Relaxed point defects in Bi12SnO20 (I23)

Each is one defect in a periodic cell, named by the atoms that it adds and removes. Nearby atoms may have rearranged, and its site needn't be the most stable one. Unless it was free, the lattice is the bulk crystal's, which may come from another functional.

One interstitial Fe atom (Bi24FeO40Sn2, charge +2, atomic moments summing to 3.8 μB), loosely relaxed in r2SCAN:
67
Lattice="0 0 -10.2601 0 10.2601 0 10.2601 0 0" pbc="T T T"
O 6.478 2.666 -10.228
Bi 1.83 3.294 -10.066
Bi 8.421 6.948 -10.131
O 3.742 7.677 -10.089
O 8.929 1.058 -9.411
O 1.036 9.147 -9.027
O 2.597 5.029 -8.857
O 7.772 5.214 -8.931
Bi 6.823 9.875 -8.606
Bi 5.234 3.262 -8.463
Bi 3.309 0.114 -8.421
Bi 4.929 6.862 -8.415
O 2.094 2.007 -8.239
O 8.254 8.207 -8.241
Fe 8.465 2.044 -7.861
O 5.074 1.276 -7.835
O 9.893 3.381 -7.693
O 0.117 6.396 -7.659
O 5.189 8.814 -7.64
O 7.087 3.189 -7.071
Bi 8.491 5.044 -6.968
O 3.196 7.047 -7
Bi 10.092 8.368 -6.98
O 7.777 0.457 -6.854
Bi 1.975 5.267 -6.874
Bi 0.597 1.602 -6.7
O 2.622 10.212 -6.442
O 4 4.05 -6.246
O 6.353 6.251 -6.231
Bi 6.992 1.804 -5.161
O 8.893 7.653 -5.208
Bi 3.317 8.448 -5.214
O 1.512 2.657 -5.113
Sn 5.179 5.134 -5.1
O 8.973 2.465 -5.001
O 1.381 7.716 -4.975
Bi 6.915 8.293 -5.004
Bi 3.486 1.889 -4.758
O 6.287 3.916 -4.016
O 4.039 6.278 -3.96
O 7.635 10.134 -3.851
O 2.605 0.146 -3.721
Bi 8.446 5.319 -3.372
Bi 1.832 5.013 -3.273
Bi 0.118 8.472 -3.289
Bi 10.127 1.853 -3.232
O 6.996 7.055 -3.236
O 3.16 3.21 -3.061
O 5.208 1.406 -2.591
O 0.07 3.826 -2.551
O 10.132 6.517 -2.584
O 4.975 8.906 -2.526
O 8.224 2.013 -2.098
Bi 6.961 0.172 -1.878
Bi 5.023 3.355 -1.801
Bi 5.227 6.951 -1.833
O 1.835 8.426 -1.814
Bi 3.28 10.133 -1.748
O 7.673 5.108 -1.421
O 2.526 5.287 -1.318
O 9.077 9.136 -1.217
O 1.158 1.192 -1.052
Bi 8.439 3.365 -0.331
O 3.795 2.616 -0.086
Bi 1.786 6.965 -0.095
O 6.455 7.662 -0.051
Sn 0.012 10.194 -0.071

One interstitial Fe atom (Bi24FeO40Sn2, charge +4, atomic moments summing to 3.8 μB), loosely relaxed in r2SCAN:
67
Lattice="0 0 -10.2601 0 10.2601 0 10.2601 0 0" pbc="T T T"
Sn 10.174 0.065 -10.202
Bi 1.87 3.352 -10.108
Bi 8.407 6.962 -10.141
O 3.717 7.705 -10.017
O 8.915 1.151 -9.029
O 7.748 5.187 -8.964
O 1.054 9.301 -8.987
O 2.611 5.023 -8.854
Bi 6.878 9.846 -8.627
Bi 5.225 3.177 -8.524
Bi 3.453 10.212 -8.527
Bi 4.939 6.824 -8.404
O 2.245 1.99 -8.316
O 8.248 8.141 -8.168
O 5.152 1.182 -7.936
O 9.731 3.267 -7.687
O 5.197 8.795 -7.665
O 0.103 6.295 -7.598
Fe 8.594 1.966 -7.339
O 7.086 3.102 -7.145
Bi 8.413 5.053 -6.986
Bi 2.016 5.17 -6.853
O 3.212 6.978 -6.925
Bi 10.085 8.261 -6.927
O 7.718 0.433 -6.789
Bi 0.957 1.282 -6.815
O 2.687 10.168 -6.53
O 4.026 4.022 -6.238
O 6.373 6.246 -6.227
O 8.888 2.264 -5.339
O 1.55 2.529 -5.25
Bi 3.329 8.372 -5.166
Sn 5.183 5.137 -5.103
O 8.898 7.668 -5.137
Bi 6.854 1.766 -5.025
Bi 6.908 8.293 -4.974
O 1.365 7.722 -4.887
Bi 3.52 1.919 -4.714
O 6.311 3.909 -4.036
O 4.061 6.322 -3.982
O 7.564 10.168 -3.826
O 2.54 0.19 -3.727
Bi 1.81 5.087 -3.261
Bi 8.448 5.364 -3.349
Bi 10.132 1.837 -3.236
O 6.978 7.097 -3.185
Bi 0.125 8.493 -3.236
O 3.155 3.291 -3.098
O 0.052 3.845 -2.682
O 5.205 1.469 -2.643
O 10.11 6.547 -2.506
O 4.927 8.962 -2.493
O 8.229 2.031 -2.13
Bi 6.914 0.227 -1.841
Bi 5.04 3.412 -1.827
Bi 5.205 7.002 -1.805
O 1.878 8.389 -1.83
Bi 3.225 10.157 -1.772
O 7.687 5.109 -1.402
O 2.471 5.303 -1.281
O 0.915 1.256 -1.152
O 8.954 9.231 -1.014
Bi 8.432 3.394 -0.283
O 3.804 2.624 -0.167
Bi 1.764 7.006 -0.069
O 6.487 2.64 -0.017
O 6.429 7.662 -0.017

One interstitial Fe atom (Bi24FeO40Sn2, atomic moments summing to 2 μB), loosely relaxed in r2SCAN:
67
Lattice="0 0 -10.2601 0 10.2601 0 10.2601 0 0" pbc="T T T"
Bi 8.41 3.323 -10.229
O 3.809 7.671 -10.187
Sn 10.086 10.256 -10.205
O 6.438 2.637 -10.095
Bi 1.815 3.28 -10.146
Bi 8.51 7.067 -10.117
O 1.239 9.122 -9.223
Bi 6.085 0.052 -9.095
O 2.593 4.942 -8.883
O 7.811 5.218 -8.857
Bi 2.96 0.106 -8.465
Bi 5.002 6.942 -8.483
O 8.552 8.55 -8.352
O 1.822 1.929 -8.342
Bi 5.146 3.407 -8.345
Fe 8.432 0.156 -8.222
O 8.403 1.895 -8.231
O 5.044 1.408 -7.704
O 0.17 6.482 -7.711
O 5.252 8.88 -7.725
O 10.251 3.846 -7.485
O 3.204 7.104 -7.158
Bi 8.476 5.112 -6.878
Bi 1.895 5.247 -6.916
Bi 0.094 8.391 -6.883
Bi 0.16 1.907 -6.739
O 6.687 3.662 -6.653
O 7.791 0.023 -6.482
O 2.515 10.098 -6.442
O 3.967 3.994 -6.279
O 6.342 6.39 -6.299
Bi 7.014 1.784 -5.332
Sn 5.365 4.987 -5.259
O 8.979 7.65 -5.331
Bi 3.415 8.309 -5.313
Bi 7.036 8.417 -5.161
O 1.459 2.615 -5.114
O 8.933 2.567 -5.017
O 1.468 7.573 -5.036
Bi 3.368 1.776 -4.893
O 4.219 6.201 -4.105
O 6.302 3.947 -3.854
O 7.78 10.19 -3.873
O 2.606 0.071 -3.737
Bi 1.91 4.886 -3.325
Bi 8.468 5.215 -3.254
Bi 0.232 8.379 -3.251
O 7.19 7.081 -3.235
Bi 10.143 1.747 -3.129
O 3.225 3.08 -3.108
O 10.249 6.405 -2.61
O 5.054 8.874 -2.618
O 5.293 1.313 -2.511
O 0.188 3.729 -2.529
Bi 7.029 0.072 -1.956
Bi 5.38 6.894 -2.008
O 2.067 8.193 -2.024
O 8.363 1.885 -1.837
Bi 5.024 3.282 -1.806
Bi 3.322 10.021 -1.795
O 2.619 5.181 -1.361
O 7.779 5.056 -1.282
O 9.312 8.9 -1.241
O 1.073 1.036 -1.144
Bi 1.867 6.937 -0.193
O 3.753 2.526 -0.078
O 6.533 7.737 -0.105

One interstitial Fe atom (Bi24FeO40Sn2, charge -2, atomic moments summing to 1.9 μB), loosely relaxed in r2SCAN:
67
Lattice="0 0 -10.2601 0 10.2601 0 10.2601 0 0" pbc="T T T"
Bi 1.791 3.236 -10.175
Bi 8.37 3.296 -10.235
Bi 8.517 7.109 -10.165
O 3.806 7.636 -10.207
Sn 10.074 0.088 -10.129
O 6.409 2.611 -10.09
Bi 6.023 0.07 -9.319
O 1.232 9.079 -9.288
O 2.614 4.917 -8.895
O 7.814 5.21 -8.917
Bi 2.99 0.064 -8.463
Bi 5.009 6.977 -8.473
O 1.904 1.967 -8.354
Bi 5.047 3.402 -8.387
O 8.536 8.367 -8.356
Fe 8.271 0.01 -8.178
O 4.996 1.408 -7.761
O 5.172 8.93 -7.788
O 8.139 1.828 -7.73
O 0.151 6.43 -7.743
O 10.225 3.798 -7.598
O 3.195 7.073 -7.152
Bi 8.506 5.114 -6.948
Bi 1.884 5.231 -6.95
Bi 10.256 8.378 -6.907
Bi 0.167 1.859 -6.809
O 6.603 3.754 -6.652
O 2.518 10.104 -6.424
O 3.934 4.019 -6.289
O 6.336 6.441 -6.3
O 8.287 9.98 -6.334
Bi 7.187 1.699 -5.766
Sn 5.374 4.996 -5.298
O 9.017 7.467 -5.287
Bi 3.421 8.312 -5.312
O 1.466 2.573 -5.137
Bi 7.126 8.394 -5.107
O 8.977 2.598 -5.041
O 1.501 7.562 -4.978
Bi 3.386 1.756 -4.949
O 4.216 6.207 -4.132
O 2.656 0.073 -3.751
O 6.297 4.079 -3.807
O 7.916 10.11 -3.831
Bi 1.925 4.905 -3.362
Bi 8.466 5.161 -3.282
Bi 0.232 8.366 -3.251
Bi 10.131 1.749 -3.193
O 3.262 3.115 -3.179
O 7.219 7.052 -3.184
O 5.043 8.848 -2.651
O 5.292 1.312 -2.577
O 0.205 3.725 -2.575
O 10.244 6.4 -2.582
Bi 7.089 0.113 -1.987
Bi 5.366 6.881 -2.02
O 2.061 8.215 -2.014
O 8.333 1.957 -1.915
Bi 5.042 3.288 -1.884
Bi 3.371 10.045 -1.794
O 2.632 5.207 -1.411
O 7.801 4.928 -1.305
O 9.328 8.975 -1.204
O 1.079 1.103 -1.131
Bi 1.848 6.957 -0.211
O 6.523 7.743 -0.15
O 3.738 2.544 -0.14

One interstitial Fe atom (Bi24FeO40Sn2, charge -4), loosely relaxed in r2SCAN:
67
Lattice="0 0 -10.2601 0 10.2601 0 10.2601 0 0" pbc="T T T"
O 3.67 2.496 -10.226
Bi 1.854 6.932 -10.244
O 6.372 2.696 -10.129
O 3.8 7.654 -10.055
Sn 10.155 10.12 -10.09
Bi 1.688 3.124 -9.955
O 9.022 1.273 -9.287
O 1.3 9.193 -9.04
O 8.758 8.782 -8.904
O 2.512 4.986 -8.835
O 7.642 5.635 -8.815
Bi 7.029 10.207 -8.571
Bi 3.17 0.183 -8.395
Bi 5.143 6.831 -8.376
Bi 5.349 3.28 -8.293
O 1.879 1.868 -8.179
O 10.225 3.839 -7.682
O 0.093 6.518 -7.739
O 5.076 1.323 -7.578
O 5.777 8.656 -7.557
O 7.308 3.011 -7.355
Bi 8.438 5.15 -6.943
Bi 1.695 5.26 -6.921
O 3.39 6.945 -6.929
O 8.099 0.108 -6.773
Bi 10.053 1.849 -6.799
Bi 9.998 8.543 -6.828
O 6.098 5.638 -6.512
O 2.606 10.076 -6.431
O 3.698 3.848 -6.065
O 8.42 7.39 -5.902
Bi 6.592 2.065 -5.3
Bi 3.23 8.305 -5.186
O 1.157 2.501 -5.118
Sn 4.894 5.06 -5.08
O 1.234 7.608 -5.078
Bi 6.593 8.344 -5.081
O 8.76 2.717 -4.994
O 9.819 10.205 -4.988
Fe 7.945 0.093 -4.774
Bi 3.133 1.806 -4.84
O 3.841 6.28 -3.959
O 6.033 4.238 -3.682
O 2.387 0.067 -3.587
Bi 9.966 1.808 -3.323
Bi 8.294 5.283 -3.291
Bi 1.616 5.002 -3.207
Bi 0.214 8.574 -3.2
O 2.967 3.156 -3.063
O 7.089 7.163 -3.086
O 10.044 6.507 -2.654
O 5.052 1.394 -2.629
O 4.849 8.807 -2.64
O 10.179 3.852 -2.48
Bi 7.076 0.13 -2.325
O 8.116 2.145 -1.971
Bi 4.8 3.284 -1.758
Bi 5.29 6.921 -1.844
O 1.958 8.259 -1.822
Bi 3.282 10.058 -1.71
O 7.621 5.103 -1.315
O 2.422 5.244 -1.29
O 9.235 9.171 -1.304
O 1.142 1.05 -0.859
Bi 8.373 3.26 -0.171
O 6.51 7.72 -0.168
Bi 8.476 7.013 -0.051

One interstitial Fe atom (Bi24FeO40Sn2, charge -3, atomic moments summing to 0.9 μB), loosely relaxed in r2SCAN:
67
Lattice="0 0 -10.2601 0 10.2601 0 10.2601 0 0" pbc="T T T"
Bi 1.773 3.224 -10.16
Bi 8.367 3.254 -10.218
Bi 8.538 7.087 -10.176
O 3.826 7.62 -10.215
Sn 10.081 0.066 -10.096
O 6.392 2.627 -10.056
Bi 6.105 0.117 -9.272
O 1.282 9.046 -9.312
O 2.624 4.911 -8.886
O 7.806 5.198 -8.917
Bi 3.033 0.076 -8.464
Bi 5.045 6.995 -8.468
Bi 5.012 3.43 -8.366
O 8.521 8.319 -8.383
O 1.933 1.98 -8.336
Fe 8.35 0.067 -8.248
O 0.153 6.432 -7.768
O 5.184 8.942 -7.767
O 4.987 1.442 -7.716
O 8.172 1.952 -7.68
O 10.252 3.812 -7.651
O 3.217 7.062 -7.155
Bi 8.526 5.102 -6.967
Bi 10.215 8.414 -6.979
Bi 0.109 1.84 -6.874
Bi 1.871 5.242 -6.949
O 6.568 3.791 -6.63
O 8.225 10 -6.405
O 2.528 10.099 -6.432
O 3.911 4.032 -6.271
O 6.331 6.459 -6.297
Bi 7.157 1.709 -5.788
Sn 5.363 5.014 -5.295
O 9.01 7.496 -5.317
Bi 3.427 8.302 -5.314
O 1.437 2.562 -5.1
Bi 7.125 8.42 -5.129
Bi 3.35 1.752 -4.952
O 8.936 2.606 -5.002
O 1.512 7.55 -4.981
O 4.201 6.218 -4.139
O 6.27 4.112 -3.783
O 7.944 10.102 -3.832
O 2.654 0.066 -3.737
Bi 1.911 4.877 -3.36
Bi 8.445 5.143 -3.283
Bi 0.243 8.352 -3.269
Bi 10.102 1.743 -3.224
O 3.266 3.1 -3.162
O 7.218 7.044 -3.189
O 0.195 3.708 -2.565
O 10.244 6.385 -2.609
O 5.037 8.836 -2.647
O 5.3 1.298 -2.541
Bi 7.1 0.082 -1.973
Bi 5.373 6.869 -2.013
O 2.072 8.202 -2.019
O 8.313 1.945 -1.91
Bi 5.036 3.278 -1.864
Bi 3.376 10.033 -1.782
O 2.632 5.194 -1.415
O 7.804 4.896 -1.305
O 9.364 8.947 -1.198
O 1.073 1.1 -1.092
Bi 1.858 6.959 -0.207
O 6.54 7.715 -0.174
O 3.727 2.54 -0.127

One interstitial Fe atom (Bi24FeO40Sn2, charge -1, atomic moments summing to 2.9 μB), loosely relaxed in r2SCAN:
67
Lattice="0 0 -10.2601 0 10.2601 0 10.2601 0 0" pbc="T T T"
Sn 10.1 0.107 -10.151
Bi 1.817 3.242 -10.184
Bi 8.512 7.09 -10.186
O 3.815 7.641 -10.205
O 6.444 2.584 -10.093
Bi 6 0.071 -9.277
O 1.235 9.115 -9.266
O 2.6 4.938 -8.921
O 7.813 5.216 -8.919
Bi 2.964 0.06 -8.453
Bi 5.015 6.966 -8.472
Bi 5.086 3.4 -8.396
O 8.531 8.429 -8.402
O 1.933 1.977 -8.347
Fe 8.256 10.236 -8.135
O 5.035 1.403 -7.756
O 8.087 1.749 -7.77
O 5.194 8.92 -7.78
O 0.142 6.439 -7.72
O 10.217 3.782 -7.611
O 3.195 7.07 -7.155
Bi 1.895 5.214 -6.962
Bi 8.5 5.106 -6.947
Bi 0.208 1.861 -6.805
Bi 0.048 8.35 -6.824
O 6.615 3.732 -6.663
O 2.502 10.106 -6.426
O 3.943 4.017 -6.323
O 6.348 6.431 -6.31
O 8.29 9.956 -6.268
Bi 7.18 1.685 -5.74
Sn 5.367 4.995 -5.311
O 9.006 7.453 -5.276
Bi 3.425 8.282 -5.308
O 1.472 2.577 -5.158
O 8.983 2.578 -5.092
Bi 7.11 8.383 -5.081
O 1.474 7.574 -5.004
Bi 3.39 1.749 -4.939
O 4.206 6.226 -4.166
O 2.639 0.078 -3.752
O 6.29 4.071 -3.824
O 7.869 10.131 -3.813
Bi 1.907 4.905 -3.355
Bi 8.459 5.184 -3.289
Bi 10.128 1.745 -3.196
O 3.258 3.125 -3.185
O 7.226 7.063 -3.165
Bi 0.211 8.373 -3.213
O 5.284 1.328 -2.594
O 0.2 3.722 -2.583
O 10.23 6.404 -2.558
O 5.053 8.874 -2.634
Bi 7.05 0.139 -1.971
Bi 5.361 6.908 -2.004
O 2.059 8.216 -2.015
O 8.336 1.973 -1.924
Bi 5.039 3.301 -1.893
Bi 3.333 10.057 -1.796
O 2.621 5.203 -1.404
O 7.799 4.964 -1.304
O 1.116 1.067 -1.187
O 9.332 8.982 -1.195
Bi 1.861 6.947 -0.196
O 6.521 7.727 -0.151
O 3.761 2.541 -0.14
Bi 8.39 3.317 -0.01

One interstitial Fe atom (Bi24FeO40Sn2, charge +1, atomic moments summing to 3 μB), loosely relaxed in r2SCAN:
67
Lattice="0 0 -10.2601 0 10.2601 0 10.2601 0 0" pbc="T T T"
O 6.46 2.655 -10.235
Bi 1.814 3.289 -10.086
Bi 8.421 6.951 -10.13
O 3.745 7.66 -10.114
O 9.019 0.936 -9.289
O 1.084 9.085 -9.069
O 2.589 5.013 -8.866
O 7.768 5.246 -8.899
Bi 6.825 9.885 -8.567
Bi 5.235 3.279 -8.463
Bi 3.266 0.143 -8.447
Bi 4.918 6.865 -8.417
O 2.002 1.979 -8.276
O 8.241 8.204 -8.232
Fe 8.38 2.097 -7.958
O 5.031 1.306 -7.805
O 9.949 3.543 -7.661
O 0.11 6.431 -7.647
O 5.167 8.816 -7.644
O 7.094 3.214 -7.051
O 3.176 7.04 -7.027
Bi 10.084 8.414 -6.994
Bi 8.499 5.083 -6.935
Bi 1.929 5.261 -6.895
O 7.726 0.391 -6.786
Bi 0.425 1.681 -6.728
O 2.613 10.182 -6.469
O 4.005 4.037 -6.246
O 6.313 6.273 -6.232
Bi 3.323 8.45 -5.258
Bi 6.985 1.786 -5.178
O 8.897 7.679 -5.23
O 1.479 2.716 -5.149
Sn 5.181 5.126 -5.097
O 8.961 2.457 -4.978
O 1.381 7.723 -5.002
Bi 6.917 8.312 -4.994
Bi 3.421 1.898 -4.854
O 6.296 3.932 -3.994
O 4.043 6.259 -3.951
O 2.612 0.137 -3.754
O 7.651 10.143 -3.839
Bi 1.863 4.987 -3.309
Bi 8.447 5.281 -3.294
Bi 0.128 8.465 -3.31
Bi 10.134 1.838 -3.196
O 7.03 7.061 -3.224
O 3.188 3.19 -3.103
O 5.247 1.389 -2.577
O 0.11 3.819 -2.568
O 10.155 6.512 -2.592
O 4.986 8.889 -2.554
O 8.298 1.958 -1.99
Bi 7.003 0.171 -1.852
Bi 5.034 3.34 -1.81
Bi 5.254 6.937 -1.842
O 1.845 8.431 -1.834
Bi 3.319 10.137 -1.794
O 7.664 5.123 -1.35
O 2.553 5.271 -1.348
O 9.1 9.123 -1.226
O 1.176 1.18 -1.068
O 3.786 2.612 -0.085
Bi 8.469 3.357 -0.138
Bi 1.787 6.958 -0.138
O 6.46 7.677 -0.061
Sn 0.052 10.166 -0.084

One interstitial Fe atom (Bi24FeO40Sn2, charge +3, atomic moments summing to 4.8 μB), loosely relaxed in r2SCAN:
67
Lattice="0 0 -10.2601 0 10.2601 0 10.2601 0 0" pbc="T T T"
O 6.51 2.684 -10.238
Bi 1.853 3.317 -10.093
Bi 8.418 6.943 -10.141
O 3.723 7.699 -10.046
O 8.849 1.104 -9.39
O 7.816 5.188 -8.961
O 0.986 9.207 -8.996
O 2.628 5.031 -8.851
Bi 6.834 9.791 -8.613
Bi 5.194 3.222 -8.521
Bi 3.358 0.047 -8.445
Bi 4.898 6.822 -8.404
O 2.185 2.02 -8.257
O 8.253 8.144 -8.19
O 5.115 1.222 -7.908
Fe 8.432 1.995 -7.78
O 9.847 3.248 -7.665
O 0.12 6.34 -7.626
O 5.173 8.788 -7.634
O 7.075 3.148 -7.167
Bi 8.486 5.03 -6.987
O 3.188 7.027 -6.964
Bi 10.098 8.314 -6.953
Bi 2.005 5.22 -6.862
O 7.819 0.441 -6.835
Bi 0.762 1.493 -6.754
O 2.624 10.218 -6.464
O 4.016 4.046 -6.241
O 6.389 6.227 -6.225
O 1.538 2.591 -5.162
O 8.896 7.64 -5.17
Bi 3.32 8.438 -5.179
Bi 6.976 1.781 -5.093
Sn 5.185 5.138 -5.095
O 8.947 2.445 -5.047
Bi 6.913 8.281 -5.008
O 1.388 7.718 -4.91
Bi 3.528 1.901 -4.734
O 6.29 3.908 -4.017
O 4.06 6.312 -3.966
O 7.596 10.15 -3.851
O 2.598 0.167 -3.717
Bi 8.453 5.367 -3.392
Bi 10.129 1.872 -3.276
Bi 1.823 5.069 -3.27
Bi 0.105 8.505 -3.262
O 6.982 7.085 -3.221
O 3.178 3.272 -3.096
O 5.209 1.441 -2.631
O 0.059 3.852 -2.607
O 10.123 6.546 -2.553
O 4.944 8.936 -2.498
O 8.213 2.031 -2.139
Bi 6.948 0.202 -1.866
Bi 5.046 3.391 -1.835
Bi 5.221 6.98 -1.824
O 1.793 8.482 -1.755
Bi 3.259 10.172 -1.742
O 7.676 5.135 -1.439
O 2.5 5.322 -1.308
O 9.027 9.184 -1.192
O 1.096 1.247 -1.047
Bi 8.462 3.393 -0.385
O 3.8 2.612 -0.143
Bi 1.764 6.994 -0.07
Sn 10.235 10.239 -0.058
O 6.449 7.67 -0.02
